Relaxed structures from a DFT study of one Mg atom on free-standing monolayer h-BN with a single B vacancy whose 3 rim atoms are replaced by O

They can include metastable forms and reference structures, such as a clean host or a free molecule. Learned potentials proposed many of the starting structures, and made any amorphous part.

A slab (B35MgN33O3), relaxed in r2SCAN+rVV10:
72
Lattice="14.9964 0 0 -7.4982 12.9873 0 0 0 14" pbc="T T F"
N 2.44 1.409 5.525
N 4.968 1.431 5.516
N 7.479 1.433 5.519
N 9.99 1.431 5.532
N 12.518 1.409 5.543
O -0.019 1.532 5.549
B 3.705 2.139 5.524
B 11.253 2.139 5.538
B -1.238 2.165 5.544
B 1.2 2.165 5.537
B 6.223 2.153 5.518
B 8.734 2.153 5.525
N -1.269 3.605 5.539
N 1.23 3.605 5.536
N 3.722 3.587 5.526
N 6.227 3.596 5.518
N 8.73 3.596 5.521
N 11.235 3.587 5.533
B -0.019 4.327 5.538
B 2.481 4.321 5.532
B 4.976 4.314 5.522
B 7.479 4.318 5.517
B 9.982 4.314 5.523
B 12.477 4.321 5.533
N -2.52 5.762 5.523
N -0.019 5.766 5.532
N 2.481 5.762 5.53
N 4.98 5.761 5.52
N 7.479 5.764 5.512
N 9.977 5.761 5.514
B -1.27 6.484 5.524
B 1.231 6.484 5.529
B 3.731 6.482 5.525
B 6.231 6.488 5.515
B 8.727 6.488 5.51
B 11.227 6.482 5.514
N -3.768 7.924 5.503
N -1.269 7.926 5.514
N 1.23 7.926 5.524
N 3.73 7.924 5.523
N 6.234 7.937 5.514
N 8.724 7.937 5.504
B -2.518 8.646 5.506
B -0.019 8.647 5.517
B 2.479 8.646 5.524
B 4.978 8.646 5.52
B 9.98 8.646 5.501
B 7.479 8.676 5.511
N -5.011 10.086 5.497
N -2.515 10.088 5.501
N -0.019 10.09 5.513
N 2.476 10.088 5.524
N 4.972 10.086 5.521
N 7.479 10.136 5.512
B -6.243 10.833 5.507
B -3.761 10.808 5.5
B -1.267 10.812 5.507
B 1.228 10.812 5.52
B 3.722 10.808 5.527
B 6.204 10.833 5.524
O -6.182 12.205 5.514
O 6.143 12.205 5.538
N -3.761 12.251 5.503
N -1.268 12.256 5.509
N 1.229 12.256 5.522
N 3.722 12.251 5.53
B -5.024 12.944 5.514
B 4.985 12.944 5.538
B -2.517 12.976 5.51
B -0.019 12.978 5.517
B 2.478 12.976 5.529
Mg 7.49 12.954 8.503

A slab (B35MgN33O3), relaxed in r2SCAN+rVV10:
72
Lattice="14.9964 0 0 -7.4982 12.9873 0 0 0 14" pbc="T T F"
B 4.998 0.017 5.219
B 7.495 0.019 5.234
B 9.993 0.017 5.245
N 2.457 1.438 5.224
N 12.534 1.438 5.249
N 4.984 1.459 5.225
N 7.495 1.462 5.237
N 10.007 1.459 5.248
O -0.003 1.561 5.247
B -1.22 2.191 5.249
B 1.214 2.191 5.237
B 3.72 2.167 5.227
B 6.24 2.181 5.231
B 8.751 2.181 5.242
B 11.271 2.167 5.249
N -1.252 3.634 5.248
N 1.247 3.634 5.241
N 3.739 3.616 5.231
N 6.244 3.624 5.23
N 8.747 3.624 5.236
N 11.252 3.616 5.245
B -2.502 4.349 5.244
B 2.497 4.348 5.236
B 4.992 4.342 5.228
B 7.495 4.346 5.227
B 9.999 4.342 5.235
B -0.003 4.355 5.244
N -2.503 5.791 5.235
N -0.003 5.795 5.242
N 2.498 5.791 5.236
N 4.997 5.789 5.222
N 7.495 5.792 5.212
N 9.994 5.789 5.221
B -3.753 6.511 5.222
B -1.253 6.513 5.235
B 1.248 6.513 5.239
B 3.747 6.511 5.228
B 6.247 6.517 5.209
B 8.744 6.517 5.205
N -3.752 7.953 5.209
N -1.252 7.955 5.228
N 1.247 7.955 5.236
N 3.746 7.953 5.226
N 6.25 7.965 5.195
N 8.741 7.965 5.185
B -5 8.675 5.195
B -2.501 8.674 5.216
B -0.003 8.676 5.232
B 2.496 8.674 5.234
B 4.994 8.675 5.214
B 7.495 8.707 5.188
N -4.994 10.115 5.194
N -2.498 10.116 5.211
N -0.003 10.119 5.23
N 2.492 10.116 5.237
N 4.989 10.115 5.222
N 7.495 10.165 5.193
B -3.744 10.837 5.204
B -1.251 10.841 5.222
B 1.245 10.841 5.236
B 3.739 10.836 5.235
B -6.227 10.865 5.193
B 6.221 10.865 5.215
O -6.164 12.233 5.193
O 6.159 12.233 5.229
N -3.745 12.279 5.209
N -1.251 12.284 5.224
N 1.246 12.284 5.24
N 3.739 12.279 5.243
B -5.01 12.972 5.208
B 5.005 12.972 5.241
Mg 7.563 8.027 8.815

A slab (B35MgN33O3), relaxed in r2SCAN+rVV10:
72
Lattice="14.9964 0 0 -7.4982 12.9873 0 0 0 14" pbc="T T F"
B 5 0 5.52
B 7.497 0.001 5.53
B 9.994 0 5.52
N 2.458 1.42 5.496
N 4.986 1.442 5.514
N 7.497 1.444 5.521
N 10.008 1.442 5.513
N 12.536 1.42 5.496
O -0.001 1.543 5.486
B -1.22 2.176 5.497
B 1.218 2.176 5.497
B 3.723 2.15 5.509
B 6.241 2.164 5.517
B 8.752 2.164 5.516
B 11.271 2.15 5.508
N -1.251 3.616 5.513
N 1.249 3.616 5.514
N 3.741 3.599 5.516
N 6.245 3.607 5.515
N 8.748 3.607 5.514
N 11.253 3.599 5.514
B -2.502 4.331 5.521
B -0.001 4.338 5.524
B 2.499 4.331 5.524
B 4.994 4.325 5.519
B 7.497 4.329 5.515
B 10 4.325 5.516
N -2.502 5.773 5.534
N -0.001 5.777 5.541
N 2.499 5.773 5.537
N 4.998 5.772 5.523
N 7.497 5.774 5.514
N 9.995 5.772 5.52
B -1.252 6.495 5.542
B 1.25 6.495 5.543
B 3.749 6.493 5.533
B 6.249 6.499 5.518
B 8.745 6.499 5.516
B 11.245 6.493 5.53
N -3.75 7.935 5.532
N -1.251 7.937 5.545
N 1.248 7.937 5.546
N 3.748 7.935 5.535
N 6.252 7.948 5.514
N 8.742 7.948 5.512
B -4.999 8.657 5.519
B -2.5 8.657 5.54
B -0.001 8.658 5.546
B 2.497 8.657 5.542
B 4.996 8.657 5.521
B 7.497 8.687 5.507
N -4.993 10.097 5.509
N -2.497 10.099 5.537
N -0.001 10.101 5.545
N 2.494 10.099 5.539
N 4.99 10.097 5.511
N 7.497 10.147 5.495
B -6.225 10.844 5.495
B -3.743 10.819 5.52
B -1.249 10.823 5.54
B 1.247 10.823 5.541
B 3.74 10.819 5.522
B 6.222 10.844 5.496
O -6.163 12.216 5.485
O 6.161 12.216 5.486
N -3.743 12.262 5.51
N -1.25 12.266 5.533
N 1.247 12.266 5.533
N 3.74 12.262 5.511
B -5.006 12.955 5.496
B 5.004 12.955 5.496
Mg 7.497 12.985 8.515

A slab (B35N33O3), relaxed in r2SCAN+rVV10:
71
Lattice="14.9964 0 0 -7.4982 12.9873 0 0 0 14" pbc="T T F"
B 4.999 0 7.021
B 7.497 0.001 7.017
B 9.995 0 6.995
N 2.458 1.42 6.996
N 4.986 1.442 7.017
N 7.497 1.444 7.019
N 10.008 1.442 7
N 12.536 1.42 6.979
O -0.001 1.544 6.977
B 3.721 2.15 7.002
B 11.272 2.15 6.993
B -1.218 2.174 6.979
B 1.216 2.174 6.985
B 6.241 2.164 7.017
B 8.753 2.164 7.013
N -1.251 3.616 6.982
N 1.248 3.616 6.98
N 3.74 3.599 6.994
N 6.245 3.607 7.013
N 8.748 3.607 7.016
N 11.253 3.599 7
B -2.501 4.331 6.996
B -0.001 4.338 6.982
B 2.498 4.331 6.983
B 4.993 4.325 6.999
B 7.497 4.329 7.013
B 10 4.325 7.012
N -2.502 5.774 7.005
N -0.001 5.778 6.985
N 2.499 5.774 6.978
N 4.998 5.772 6.99
N 7.497 5.775 7.01
N 9.995 5.772 7.017
B -1.252 6.495 7
B 1.249 6.495 6.982
B 3.749 6.493 6.98
B 6.249 6.5 6.996
B 8.745 6.5 7.013
B 11.245 6.493 7.015
N -3.75 7.935 7.022
N -1.251 7.937 7.009
N 1.248 7.937 6.985
N 3.747 7.936 6.975
N 6.252 7.948 6.989
N 8.742 7.948 7.012
B -4.999 8.657 7.018
B -2.5 8.657 7.019
B -0.001 8.658 7.001
B 2.497 8.657 6.98
B 4.996 8.657 6.979
B 7.497 8.689 6.997
N -4.993 10.097 7.018
N -2.496 10.099 7.026
N -0.001 10.101 7.008
N 2.494 10.099 6.982
N 4.99 10.097 6.975
N 7.497 10.148 6.991
B -6.226 10.847 7.001
B -3.743 10.819 7.022
B -1.249 10.823 7.02
B 1.246 10.823 6.999
B 3.74 10.819 6.978
B 6.223 10.847 6.98
O -6.163 12.216 6.996
O 6.16 12.216 6.974
N -3.743 12.262 7.02
N -1.25 12.267 7.024
N 1.247 12.266 7.005
N 3.74 12.262 6.979
B -5.009 12.955 7.004
B 5.006 12.955 6.977
